Relaxed point defects in SrPdO3 (C2/c)

Each is one defect in a periodic cell, named by the atoms that it adds and removes. Nearby atoms may have rearranged, and its site needn't be the most stable one. Unless it was free, the lattice is the bulk crystal's, which may come from another functional.

O in place of one Sr atom (O55Pd18Sr17, charge -1, atomic moments summing to 0.9 μB), loosely relaxed in r2SCAN:
90
Lattice="0 -9.6133 0 8.3575 -4.8066 -0.01 -0.8274 0 14.1797" pbc="T T T"
Pd 8.347 -14.392 0.011
O 7.035 -10.877 0.621
O 4.416 -5.84 0.673
O 1.75 -10.234 0.75
O 6.272 -8.054 1.148
Sr 2.8 -8 1.341
O 3.191 -3.283 1.259
Sr 5.602 -12.83 1.372
O 7.565 -8.179 1.396
O 0.338 -8.118 1.371
O 1.721 -5.784 1.352
O 4.446 -10.287 1.476
O 7.102 -5.291 1.498
Pd 2.74 -11.177 2.203
Pd 5.608 -6.366 2.204
Pd -0.052 -6.326 2.156
O 6.867 -11.867 3.335
O 4.149 -7.202 3.31
Sr 2.48 -4.655 3.428
O 1.309 -2.258 3.375
Sr -0.09 -9.596 3.524
O 5.28 -4.908 3.533
O 2.591 -9.662 3.62
Sr 5.371 -9.583 3.624
O 8.103 -9.648 3.608
O 3.878 -11.912 3.736
O 1.104 -6.996 3.694
O 6.676 -7.055 3.779
Pd 7.991 -11.199 4.872
Pd 5.166 -6.423 4.887
Pd 2.425 -1.61 4.919
O 7.751 -13.069 5.618
O 3.408 -5.702 5.569
O 6.252 -10.595 5.706
O 4.8 -8.226 5.722
Sr 7.943 -8.057 5.675
Sr 2.334 -7.962 5.687
O 2.039 -3.427 5.68
Sr 5.208 -3.273 5.709
O 0.652 -1.031 5.719
O 0.769 -5.84 6.429
O 6.234 -5.675 6.415
O 3.637 -10.773 6.464
Pd 5.163 -9.638 7.112
Pd 2.385 -4.82 7.061
Pd -0.402 -0.008 7.084
O 1.354 -8.863 7.737
O 6.823 -8.652 7.745
O 4.134 -4.037 7.762
O 2.692 -6.255 8.447
O 6.939 -13.386 8.477
Sr 2.305 -11.188 8.464
O 5.508 -10.996 8.52
O 4.097 -8.693 8.524
Sr 5.178 -6.414 8.459
Sr -0.398 -6.314 8.495
O 1.312 -3.874 8.497
O -0.193 -1.377 8.549
Pd 5.159 -12.811 9.274
Pd 2.341 -8.051 9.278
Pd -0.438 -3.214 9.304
O 0.867 -7.366 10.422
O 6.446 -7.358 10.445
O 3.664 -2.515 10.382
Sr 4.891 -9.707 10.635
Sr 2.214 -4.875 10.589
O -0.566 -4.768 10.633
Sr 7.729 -4.825 10.649
O 4.974 -4.733 10.632
O 2.169 -9.575 10.652
O 3.451 -7.328 10.817
O 0.686 -2.525 10.844
O 6.242 -12.099 10.863
Pd 7.596 -8.057 11.995
Pd 2.003 -8.023 11.991
Pd 4.751 -3.202 11.973
O 5.888 -8.868 12.663
O 1.676 -6.186 12.741
O 3.005 -3.884 12.695
Sr 7.595 -11.121 12.832
O 4.251 -11.046 12.826
O 0.235 -8.633 12.781
Sr 4.808 -6.42 12.789
O 7.309 -6.213 12.771
Sr 1.807 -1.68 12.946
O 3.269 -8.477 13.484
O 5.746 -4.067 13.455
O 0.289 -3.853 13.572
Pd 4.784 -9.676 14.121
Pd 1.95 -4.784 14.163

O in place of one Pd atom (O55Pd17Sr18, charge -2), loosely relaxed in r2SCAN:
90
Lattice="0 -9.6133 0 8.3575 -4.8066 -0.01 -0.8274 0 14.1797" pbc="T T T"
Pd 5.571 -9.596 -0.002
Pd 2.751 -4.794 0.004
O 0.002 -1.271 0.001
O 7.3 -10.379 0.65
O 4.27 -5.967 0.633
O 1.812 -10.377 0.943
Sr 5.788 -12.93 1.183
Sr 2.599 -7.973 1.238
O 0.091 -7.947 1.232
O 6.927 -5.61 1.324
O 4.634 -10.698 1.404
O 3.28 -3.444 1.386
O 5.818 -8.268 1.469
O 1.639 -5.568 1.491
Sr -0.067 -3.322 1.489
Pd 2.899 -11.288 2.219
Pd 5.441 -6.459 2.188
Pd -0.068 -6.313 2.241
Sr -0.072 -9.567 3.31
O 1.358 -2.333 3.315
O 6.836 -11.873 3.355
O 3.988 -7.132 3.401
O 5.284 -4.879 3.511
O 2.658 -9.717 3.555
Sr 5.348 -9.646 3.575
Sr 2.595 -4.742 3.582
O 8.102 -9.589 3.714
O 1.067 -7.072 3.728
O 6.646 -7.053 3.691
O 3.932 -11.978 3.865
Pd 7.974 -11.218 4.912
Pd 5.178 -6.402 4.868
Pd 2.422 -1.625 4.902
O 7.74 -13.104 5.561
O 4.974 -8.24 5.632
O 0.644 -0.936 5.593
Sr 2.407 -8.051 5.667
Sr 7.875 -7.962 5.68
O 3.45 -5.753 5.688
O 1.962 -3.401 5.719
Sr 5.276 -3.344 5.666
O 6.214 -10.688 5.763
O 3.432 -10.386 6.414
O 6.305 -5.783 6.417
O 0.823 -5.959 6.456
Pd -0.394 -9.61 7.053
Pd 5.175 -9.594 7.09
Pd 2.354 -4.794 7.086
O 1.338 -8.798 7.737
O 6.924 -8.815 7.749
O 4.001 -3.778 7.673
O 6.88 -13.419 8.442
Sr 2.312 -11.162 8.413
O 5.421 -10.934 8.525
O 4.18 -8.527 8.465
Sr -0.456 -6.337 8.49
Sr 5.159 -6.266 8.529
O 2.689 -6.13 8.508
O 1.285 -3.842 8.512
O -0.181 -1.358 8.538
Pd 5.087 -12.761 9.224
Pd 2.401 -7.966 9.248
Pd -0.453 -3.197 9.311
O 3.589 -2.441 10.292
O 0.899 -7.327 10.388
O 6.44 -7.322 10.468
O 4.884 -4.691 10.55
Sr -0.611 -9.565 10.647
O 7.731 -9.572 10.606
O 2.267 -9.506 10.575
Sr 4.951 -9.6 10.658
Sr 2.088 -4.861 10.651
O 6.191 -12.088 10.792
O 3.533 -7.205 10.755
O 0.655 -2.518 10.874
Pd 2.05 -7.991 11.926
Pd 4.671 -3.158 11.898
Pd 7.558 -8.075 12.003
O 4.429 -10.975 12.74
O 0.533 -8.873 12.729
O 2.994 -3.912 12.706
O 5.763 -8.501 12.841
O 7.387 -6.264 12.836
O 1.487 -6.243 12.842
Sr 4.753 -6.221 12.792
Sr 1.922 -11.086 12.938
Sr 7.471 -11.679 13.011
O 5.84 -3.975 13.172
O 3.053 -8.741 13.51
O 0.408 -3.627 13.578

O in place of one Pd atom (O55Pd17Sr18, charge -4), loosely relaxed in r2SCAN:
90
Lattice="0 -9.6133 0 8.3575 -4.8066 -0.01 -0.8274 0 14.1797" pbc="T T T"
Pd 5.572 -9.579 -0.005
O 7.344 -10.258 0.629
O 4.303 -5.815 0.682
O 1.73 -10.281 1.206
O 0.071 -7.87 1.198
Sr 2.592 -7.906 1.223
Sr 5.745 -3.393 1.268
O 4.663 -10.676 1.435
O 5.846 -8.2 1.426
O 6.94 -5.627 1.445
O 3.213 -3.355 1.38
Sr -0.064 -3.044 1.365
O 1.652 -5.544 1.487
Pd -0.075 -6.241 2.216
Pd 2.941 -11.23 2.32
Pd 5.405 -6.427 2.253
Sr 0.039 -9.554 3.219
O 6.834 -11.821 3.333
O 3.912 -7.179 3.428
O 1.391 -2.318 3.38
Sr 5.396 -9.586 3.553
O 5.228 -4.893 3.577
Sr 2.581 -4.716 3.581
O 2.757 -9.728 3.694
O 8.106 -9.557 3.717
O 6.592 -7.099 3.733
O 1.065 -7.027 3.704
O 3.972 -2.426 3.948
Pd 7.97 -11.204 4.896
Pd 5.124 -6.443 4.896
Pd 2.467 -1.654 4.972
O 7.782 -13.102 5.541
Sr 7.896 -7.91 5.646
O 0.687 -0.897 5.601
O 6.197 -10.705 5.736
O 4.905 -8.275 5.662
Sr 2.368 -8.071 5.657
O 3.411 -5.787 5.689
Sr 5.326 -3.38 5.685
O 1.958 -3.425 5.753
O 0.843 -5.973 6.437
O 6.32 -5.825 6.411
O 3.439 -10.453 6.51
Pd -0.387 -9.621 7.053
Pd 5.186 -9.634 7.089
Pd 2.37 -4.818 7.094
O 6.967 -8.881 7.653
O 4.075 -3.897 7.684
O 1.31 -8.731 7.766
O 6.863 -13.464 8.458
Sr 2.281 -11.137 8.485
O 5.482 -10.987 8.503
O 4.204 -8.565 8.482
Sr -0.413 -6.416 8.452
Sr 5.163 -6.277 8.538
O 2.697 -6.144 8.528
O 1.352 -3.822 8.484
O -0.198 -1.389 8.501
Pd -0.43 -3.273 9.219
Pd 5.094 -12.786 9.251
Pd 2.436 -7.974 9.273
O 6.415 -7.477 10.321
O 3.589 -2.448 10.279
O 0.926 -7.331 10.393
O -0.572 -4.876 10.454
Sr -0.543 -9.58 10.61
O 2.279 -9.518 10.577
O 4.865 -4.708 10.58
Sr 4.949 -9.659 10.651
Sr 2.08 -4.872 10.662
O 6.18 -12.098 10.826
O 3.562 -7.214 10.795
O 0.651 -2.579 10.78
Pd 7.542 -8.144 11.882
Pd 2.059 -7.993 11.94
Pd 4.628 -3.141 11.913
O 7.259 -6.307 12.492
O 0.528 -8.855 12.725
O 2.925 -3.84 12.693
O 4.329 -10.972 12.759
O 5.747 -8.543 12.767
O 1.481 -6.27 12.888
Sr 4.821 -6.231 12.913
Sr 7.442 -11.695 13.035
Sr 1.762 -11.037 13.175
O 5.764 -3.921 13.239
O 3.049 -8.709 13.54
O 0.378 -3.614 13.495
O -0.729 -1.272 13.818
Pd 1.892 -4.74 14.175

O in place of one Pd atom (O55Pd17Sr18, charge -3, atomic moments summing to 0.9 μB), loosely relaxed in r2SCAN:
90
Lattice="0 -9.6133 0 8.3575 -4.8066 -0.01 -0.8274 0 14.1797" pbc="T T T"
Pd 5.572 -9.581 -0.004
Pd 2.726 -4.769 -0.002
O 7.33 -10.297 0.64
O 4.265 -5.905 0.658
O 1.739 -10.334 1.118
Sr 5.767 -12.966 1.242
Sr 2.598 -7.952 1.242
O 0.081 -7.9 1.215
O 4.652 -10.68 1.423
O 5.826 -8.228 1.449
O 6.928 -5.621 1.393
O 3.245 -3.394 1.371
Sr -0.066 -3.161 1.434
O 1.648 -5.555 1.492
Pd 5.409 -6.434 2.224
Pd -0.07 -6.268 2.228
Pd 2.932 -11.258 2.281
Sr 0.011 -9.575 3.236
O 6.839 -11.843 3.347
O 3.95 -7.163 3.441
O 1.387 -2.332 3.36
O 5.243 -4.886 3.547
O 2.721 -9.731 3.638
Sr 5.381 -9.622 3.569
Sr 2.587 -4.724 3.586
O 8.108 -9.567 3.72
O 6.621 -7.059 3.703
O 1.069 -7.048 3.71
O 3.964 -12.015 3.93
Pd 7.98 -11.211 4.905
Pd 5.157 -6.418 4.886
Pd 2.45 -1.645 4.953
O 7.785 -13.109 5.538
O 4.981 -8.259 5.645
O 0.659 -0.931 5.594
Sr 2.407 -8.059 5.654
Sr 7.877 -7.94 5.655
O 3.44 -5.76 5.69
Sr 5.32 -3.375 5.684
O 6.216 -10.711 5.77
O 1.946 -3.413 5.751
O 6.305 -5.773 6.417
O 3.431 -10.379 6.457
O 0.843 -5.977 6.452
Pd -0.38 -9.616 7.044
Pd 5.186 -9.613 7.097
Pd 2.366 -4.808 7.092
O 1.346 -8.797 7.743
O 6.951 -8.848 7.699
O 3.997 -3.759 7.675
O 6.879 -13.43 8.433
Sr 2.307 -11.178 8.429
O 5.44 -10.95 8.532
O 4.2 -8.538 8.476
Sr -0.445 -6.364 8.469
Sr 5.181 -6.275 8.537
O 2.725 -6.143 8.51
O 1.316 -3.859 8.508
O -0.186 -1.382 8.512
Pd 5.094 -12.773 9.235
Pd 2.421 -7.972 9.257
Pd -0.437 -3.244 9.259
O 3.593 -2.449 10.285
O 6.428 -7.41 10.384
O 0.913 -7.328 10.38
O -0.601 -4.83 10.54
Sr -0.555 -9.561 10.6
O 2.262 -9.515 10.572
O 4.885 -4.702 10.562
Sr 4.931 -9.629 10.664
Sr 2.093 -4.875 10.654
O 6.186 -12.098 10.814
O 3.545 -7.216 10.771
O 0.658 -2.561 10.824
Pd 7.544 -8.116 11.925
Pd 2.05 -7.994 11.932
Pd 4.646 -3.151 11.913
O 7.323 -6.277 12.597
O 0.522 -8.868 12.723
O 2.958 -3.891 12.696
O 4.366 -10.98 12.758
O 5.749 -8.51 12.799
O 1.476 -6.254 12.857
Sr 4.769 -6.214 12.853
Sr 7.454 -11.688 13.027
Sr 1.838 -11.068 13.1
O 5.79 -3.946 13.219
O 3.034 -8.745 13.525
O 0.375 -3.624 13.534
O 7.485 -6.069 13.928

Sr in place of one O atom (O53Pd18Sr19, charge +2), loosely relaxed in r2SCAN:
90
Lattice="0 -9.6133 0 8.3575 -4.8066 -0.01 -0.8274 0 14.1797" pbc="T T T"
Pd 0.087 -9.619 0.038
Pd 2.852 -4.787 0.025
O 7.319 -10.578 0.555
O 1.848 -10.36 0.643
O 4.444 -5.93 0.559
Sr 2.763 -7.936 0.832
Sr 5.7 -12.815 1.293
O 7.387 -5.908 1.323
O 3.282 -3.287 1.284
O 4.601 -10.563 1.431
O 5.945 -8.284 1.384
Sr 0.049 -3.351 1.364
O 0.326 -8.232 1.639
O 1.691 -5.676 1.646
Pd 5.604 -6.456 2.082
Pd 2.814 -11.153 2.178
Pd 8.179 -11.157 2.257
O 4.124 -7.164 3.125
O 1.326 -2.292 3.276
O 6.766 -11.938 3.394
O 5.376 -4.897 3.406
Sr 2.828 -4.416 3.448
O 7.984 -9.642 3.55
O 2.521 -9.684 3.562
Sr 5.317 -9.561 3.584
Sr 8.015 -5.069 3.585
O 6.631 -7.143 3.737
O 3.894 -11.805 3.811
Sr 2.014 -7.48 3.782
Pd 7.964 -11.244 4.822
Pd 5.109 -6.42 4.785
Pd 2.344 -1.601 4.921
O 0.034 -8.288 5.505
O 3.26 -5.864 5.498
O 2.036 -3.459 5.592
O 4.689 -8.177 5.676
Sr 7.878 -8.245 5.706
Sr 5.251 -12.749 5.793
O 6.188 -10.472 5.811
O 0.572 -1.246 5.818
O 6.109 -5.46 6.214
O 0.692 -5.809 6.395
O 3.299 -10.432 6.49
Sr 2.405 -8.033 6.611
Pd 2.297 -4.806 7.014
Pd 7.905 -4.834 6.995
Pd 5.028 -9.6 7.12
O 3.868 -3.709 7.691
O 6.663 -8.619 7.768
O 6.73 -13.16 8.031
O 1.051 -9.092 8.287
Sr 5.174 -6.361 8.397
O 2.658 -6.234 8.411
Sr 7.795 -11.014 8.488
O 7.728 -6.161 8.489
O 1.173 -3.929 8.451
Sr 2.251 -1.68 8.532
O 5.263 -10.922 8.571
O 3.971 -8.566 8.55
Pd 5.092 -12.817 9.201
Pd -0.542 -3.188 9.279
Pd 2.283 -7.949 9.41
O 3.661 -2.591 10.446
Sr -0.538 -9.536 10.54
O 6.41 -7.35 10.5
O 0.821 -7.21 10.543
O 5.011 -4.781 10.502
Sr 2.147 -4.855 10.59
O -0.612 -4.718 10.642
O 6.262 -12.18 10.717
Sr 4.847 -9.59 10.703
O 2.163 -9.472 10.729
O 0.674 -2.482 10.735
O 3.431 -7.208 10.882
Pd 4.845 -3.282 11.922
Pd 7.633 -7.984 11.974
Pd 1.999 -7.946 12.039
Sr 7.472 -11.151 12.616
Sr 4.956 -6.305 12.712
O 7.475 -6.107 12.681
O 3.118 -4.041 12.695
O 4.579 -11.104 12.762
O 5.903 -8.637 12.795
Sr 2.043 -1.67 12.791
O 0.263 -8.52 12.882
O 1.525 -6.256 12.993
O 3.134 -9.005 13.295
O 5.908 -4.002 13.472
O 0.48 -3.684 13.515
Pd 4.828 -9.646 14.168

Sr in place of one O atom (O53Pd18Sr19, charge +4), loosely relaxed in r2SCAN:
90
Lattice="0 -9.6133 0 8.3575 -4.8066 -0.01 -0.8274 0 14.1797" pbc="T T T"
Pd 5.672 -9.638 0.029
O 1.665 -1.098 0.499
Sr -0.034 -2.922 0.636
O 4.494 -5.891 0.713
O 7.451 -10.231 0.812
Sr 2.98 -8.074 1.308
O 4.519 -10.644 1.387
O 1.789 -5.864 1.362
O 7.24 -5.632 1.436
O 3.097 -3.511 1.384
Sr 5.544 -3.33 1.423
O 0.561 -8.41 1.507
O 5.957 -8.295 1.608
Pd 0.058 -6.589 2.044
Pd 2.703 -1.704 2.086
Pd 5.582 -6.427 2.298
O 1.19 -2.452 3.182
O 6.878 -11.678 3.285
Sr 7.775 -8.856 3.274
O 2.439 -9.765 3.437
O 4.108 -7.143 3.418
Sr 2.789 -4.898 3.502
O 5.338 -4.864 3.619
Sr 8.124 -4.793 3.552
Sr 4.884 -9.74 3.679
O 3.769 -2.397 3.674
O 1.081 -7.022 3.796
O 6.698 -6.999 3.953
Pd 2.293 -1.695 4.793
Pd 7.952 -11.329 5.019
Pd 5.152 -6.406 5.01
O 7.382 -13.147 5.59
O 6.232 -10.49 5.631
O 2.045 -3.515 5.568
O 0.711 -0.768 5.647
Sr 2.346 -8.182 5.706
O 4.826 -8.237 5.7
O 3.351 -5.9 5.766
Sr 4.982 -3.174 5.787
O 3.458 -10.629 6.295
Sr -0.319 -2.961 6.304
O 0.549 -5.503 6.369
O 6.29 -5.905 6.561
Pd 7.862 -14.353 7.087
Pd 5.098 -9.634 7.065
Pd 2.289 -4.842 7.102
O 1.011 -8.386 7.728
O 3.985 -4.007 7.8
O 6.774 -8.948 7.931
O 3.975 -8.668 8.413
O 1.247 -3.701 8.403
O -0.033 -1.396 8.364
O 6.804 -13.484 8.519
Sr 2.477 -11.148 8.516
O 5.28 -11.064 8.475
Sr -0.499 -6.372 8.549
Sr 4.938 -6.337 8.545
O 2.436 -6.129 8.6
Pd 2.254 -8.008 9.253
Pd 5.073 -3.246 9.315
Pd -0.49 -3.133 9.286
O 6.425 -7.232 10.434
O 0.869 -7.338 10.501
O 3.664 -2.552 10.529
O 2.144 -9.583 10.561
Sr 5.013 -9.584 10.574
O 7.73 -9.462 10.601
Sr -0.603 -0.017 10.632
O 3.477 -7.405 10.738
Sr 2.099 -4.743 10.696
O 4.972 -4.745 10.7
O 6.267 -12.126 10.771
O 0.667 -2.418 10.778
Pd 2.059 -8.075 11.949
Pd 7.592 -7.942 11.913
Pd 4.881 -12.802 12.022
Sr 2.191 -11.157 12.688
O 4.719 -10.926 12.706
O 1.908 -6.258 12.726
Sr 4.661 -6.34 12.69
O 0.309 -8.638 12.771
Sr -0.732 -6.357 12.756
O 7.165 -6.173 12.826
O 5.878 -8.508 12.877
O 3.17 -3.836 12.876
O 0.398 -4.158 13.223
O 3.132 -8.873 13.461
O 6.093 -13.183 13.576
Pd -0.761 -9.55 14.172
Pd 2.051 -4.886 14.167

Sr in place of one O atom (O53Pd18Sr19, charge -2), loosely relaxed in r2SCAN:
90
Lattice="0 -9.6133 0 8.3575 -4.8066 -0.01 -0.8274 0 14.1797" pbc="T T T"
Pd 5.591 -9.563 0.068
O 1.639 -1.052 0.519
O 4.44 -6.018 0.642
O 7.409 -10.18 0.686
Sr 8.213 -7.668 0.68
O 0.231 -8.147 1.222
O 3.409 -3.369 1.151
Sr 5.804 -12.665 1.428
Sr 2.727 -8.117 1.366
O 1.885 -5.839 1.353
O 4.454 -10.466 1.529
O 7.184 -5.508 1.459
O 5.893 -8.209 1.601
Pd 2.675 -1.756 2.068
Pd 0.096 -6.211 2.172
Pd 5.53 -6.338 2.271
O 1.122 -2.747 2.857
O 6.82 -11.384 3.335
O 2.224 -9.826 3.351
Sr 7.533 -8.756 3.365
O 4.059 -7.09 3.391
Sr 2.718 -4.779 3.413
O 5.293 -4.735 3.547
Sr 8.075 -14.16 3.569
O 3.696 -2.415 3.689
O 1.093 -6.991 3.77
Sr 4.637 -9.64 3.867
O 6.662 -6.774 3.926
Pd 2.146 -1.747 4.782
Pd 7.999 -10.985 4.941
Pd 5.081 -6.303 4.99
O 6.482 -9.777 5.51
O 3.29 -5.728 5.603
O 0.5 -0.961 5.587
Sr 5.162 -12.698 5.734
O 1.867 -3.515 5.669
O 7.601 -13.029 5.829
Sr 2.108 -7.958 5.793
O 3.565 -10.497 6.009
O 4.556 -7.942 6.002
Sr 7.941 -7.926 6.456
O 0.712 -5.858 6.583
O 6.253 -5.904 6.553
Pd 5.131 -9.543 7.034
Pd 2.345 -4.872 7.105
Pd 7.859 -4.879 7.104
O 4.136 -4.109 7.702
O 1.266 -8.902 7.815
O 5.504 -11.388 7.854
Sr 2.503 -11.158 8.271
O 6.735 -8.982 8.279
O 2.66 -6.296 8.511
O 1.384 -3.817 8.514
O -0.01 -1.571 8.462
O 6.886 -13.656 8.601
O 3.98 -9.025 8.59
Sr -0.482 -6.497 8.572
Sr 5.076 -6.501 8.564
Pd 5.163 -12.856 9.193
Pd 2.346 -8.121 9.313
Pd -0.318 -3.268 9.423
O 3.713 -12.081 10.337
O 0.913 -7.372 10.459
O 6.51 -7.35 10.48
Sr 5.126 -9.645 10.627
Sr 2.168 -4.888 10.619
O 4.997 -4.726 10.609
Sr -0.506 -0.177 10.635
O 6.291 -12.04 10.704
O 2.165 -9.637 10.67
O 3.52 -7.42 10.82
O -0.496 -4.829 10.765
O 0.788 -2.519 10.999
Pd 4.857 -12.773 11.894
Pd 2.031 -8.087 11.996
Pd 7.62 -8.045 12.004
O 4.655 -10.95 12.749
O 0.262 -8.694 12.715
Sr 4.731 -6.249 12.667
O 3.2 -3.998 12.662
Sr 2.189 -11.271 12.81
O 1.753 -6.272 12.758
O 7.176 -6.269 12.775
Sr 7.602 -11.229 12.894
O 5.787 -8.512 12.87
O 0.422 -4.033 13.449
O 5.931 -13.37 13.462
O 2.987 -8.916 13.537
Pd -0.805 -9.59 14.136
Pd 2.111 -4.88 14.146

Sr in place of one O atom (O53Pd18Sr19, charge +1, atomic moments summing to 0.9 μB), loosely relaxed in r2SCAN:
90
Lattice="0 -9.6133 0 8.3575 -4.8066 -0.01 -0.8274 0 14.1797" pbc="T T T"
Pd 0.087 -9.626 0.04
Pd 2.856 -4.789 0.027
O 4.449 -5.936 0.548
O 7.256 -10.556 0.582
O 1.848 -10.377 0.629
Sr 2.803 -7.963 0.824
Sr 5.727 -12.76 1.315
O 7.401 -5.923 1.327
O 3.31 -3.288 1.276
O 4.575 -10.53 1.429
O 5.932 -8.276 1.373
Sr 0.027 -3.397 1.385
O 0.377 -8.267 1.627
O 1.74 -5.684 1.619
Pd 5.61 -6.453 2.078
Pd 2.812 -11.164 2.172
Pd -0.105 -6.393 2.271
O 4.132 -7.17 3.118
O 1.322 -2.309 3.27
O 6.841 -11.996 3.425
O 5.377 -4.894 3.413
Sr 2.821 -4.424 3.445
O 2.516 -9.7 3.557
O 8.066 -9.676 3.58
Sr 5.367 -9.589 3.576
Sr 8.017 -5.069 3.586
O 6.637 -7.15 3.734
O 3.899 -11.812 3.806
Sr 2.026 -7.502 3.771
Pd 5.111 -6.426 4.779
Pd 8.021 -11.274 4.874
Pd 2.34 -1.615 4.916
O 0.078 -8.32 5.527
O 3.269 -5.86 5.498
O 2.033 -3.468 5.592
Sr 7.878 -8.276 5.71
O 4.689 -8.192 5.652
Sr 5.29 -12.75 5.771
O 6.209 -10.468 5.849
O 0.57 -1.274 5.825
O 6.112 -5.475 6.214
O 3.281 -10.412 6.475
O 0.705 -5.823 6.463
Sr 2.413 -8.009 6.614
Pd 2.31 -4.797 7.027
Pd 7.915 -4.845 6.997
Pd 5.01 -9.595 7.112
O 3.873 -3.669 7.672
O 6.645 -8.602 7.778
O 6.729 -13.151 8.011
O 1.058 -9.093 8.271
Sr 5.185 -6.369 8.405
O 2.687 -6.209 8.422
Sr 7.751 -10.996 8.5
O 7.719 -6.158 8.502
O 1.185 -3.905 8.455
Sr 2.266 -1.664 8.53
O 5.22 -10.909 8.58
O 3.945 -8.558 8.558
Pd 5.094 -12.81 9.194
Pd -0.54 -3.183 9.285
Pd 2.261 -7.922 9.406
O 3.658 -2.597 10.441
Sr -0.55 -9.524 10.54
O 6.405 -7.351 10.5
O 0.777 -7.181 10.512
O 5.016 -4.781 10.499
Sr 2.125 -4.852 10.598
O 6.262 -12.178 10.719
Sr 4.809 -9.567 10.71
O 2.119 -9.454 10.712
O -0.613 -4.718 10.651
O 0.675 -2.479 10.742
O 3.398 -7.187 10.886
Pd 4.838 -3.282 11.918
Pd 7.627 -7.98 11.977
Pd 1.946 -7.928 12.025
O 4.571 -11.098 12.747
Sr 7.437 -11.138 12.652
Sr 4.944 -6.299 12.701
O 7.452 -6.105 12.675
O 3.112 -4.032 12.685
O 5.894 -8.627 12.784
Sr 2.04 -1.669 12.784
O 0.227 -8.516 12.867
O 1.499 -6.244 12.99
O 3.109 -8.985 13.221
O 5.898 -3.994 13.487
O 0.467 -3.687 13.53
Pd 4.809 -9.63 14.143

Sr in place of one O atom (O53Pd18Sr19, charge +3, atomic moments summing to 0.9 μB), loosely relaxed in r2SCAN:
90
Lattice="0 -9.6133 0 8.3575 -4.8066 -0.01 -0.8274 0 14.1797" pbc="T T T"
Pd 5.662 -9.625 0.023
O 1.668 -1.084 0.493
Sr 8.316 -7.698 0.609
O 4.509 -5.86 0.711
O 7.448 -10.207 0.799
Sr 2.975 -8.058 1.319
O 4.51 -10.625 1.388
O 1.799 -5.843 1.362
O 3.103 -3.496 1.375
Sr 5.538 -3.311 1.422
O 0.566 -8.403 1.498
O 7.249 -5.612 1.458
O 5.948 -8.274 1.599
Pd 0.062 -6.582 2.017
Pd 2.695 -1.693 2.082
Pd 5.582 -6.407 2.302
O 6.878 -11.715 3.236
O 1.186 -2.46 3.168
Sr 7.755 -8.844 3.252
O 2.412 -9.758 3.434
O 4.1 -7.126 3.408
Sr 2.781 -4.884 3.503
Sr 8.083 -14.337 3.594
O 5.337 -4.846 3.629
Sr 4.851 -9.708 3.684
O 1.094 -7.02 3.745
O 3.765 -2.383 3.671
O 6.688 -6.994 3.957
Pd 2.279 -1.694 4.79
Pd 7.976 -11.206 4.917
Pd 5.137 -6.4 5.013
O 6.232 -10.424 5.568
O 2.029 -3.517 5.568
O 0.679 -0.808 5.639
O 7.426 -13.096 5.712
Sr 2.277 -8.153 5.719
O 4.763 -8.208 5.721
O 3.335 -5.893 5.749
Sr 5.031 -3.129 5.782
O 3.444 -10.608 6.279
Sr -0.321 -3.02 6.313
O 0.553 -5.568 6.447
O 6.283 -5.933 6.563
Pd 5.099 -9.623 7.045
Pd 2.298 -4.843 7.1
Pd 7.852 -4.793 7.104
O 1.043 -8.478 7.756
O 4.014 -4.006 7.781
O 6.777 -8.981 7.95
O 5.308 -11.089 8.434
O 3.993 -8.698 8.445
O 1.275 -3.724 8.429
O -0.016 -1.448 8.391
Sr 2.478 -11.147 8.495
Sr -0.488 -6.434 8.514
O 6.801 -13.561 8.552
Sr 4.956 -6.345 8.554
O 2.467 -6.149 8.588
Pd 2.271 -8.022 9.263
Pd 5.085 -3.254 9.302
Pd -0.468 -3.165 9.297
O 6.436 -7.256 10.435
O 0.877 -7.344 10.499
O 3.673 -2.543 10.516
O 2.153 -9.588 10.581
Sr 5.035 -9.606 10.561
O 7.73 -9.498 10.635
Sr -0.586 -0.043 10.632
Sr 2.109 -4.759 10.678
O 4.971 -4.742 10.705
O 6.272 -12.127 10.774
O 3.484 -7.401 10.757
O 0.679 -2.452 10.796
Pd 7.593 -7.959 11.923
Pd 4.881 -12.797 12.019
Pd 2.058 -8.074 11.961
Sr 2.186 -11.159 12.688
O 4.705 -10.919 12.705
O 1.888 -6.253 12.729
Sr 4.665 -6.329 12.691
O 0.299 -8.64 12.765
Sr -0.732 -6.354 12.751
O 7.163 -6.164 12.811
O 5.866 -8.501 12.873
O 3.162 -3.838 12.852
O 0.391 -4.142 13.262
O 3.122 -8.859 13.475
O 6.081 -13.189 13.581
Pd -0.765 -9.552 14.171
Pd 2.056 -4.877 14.165
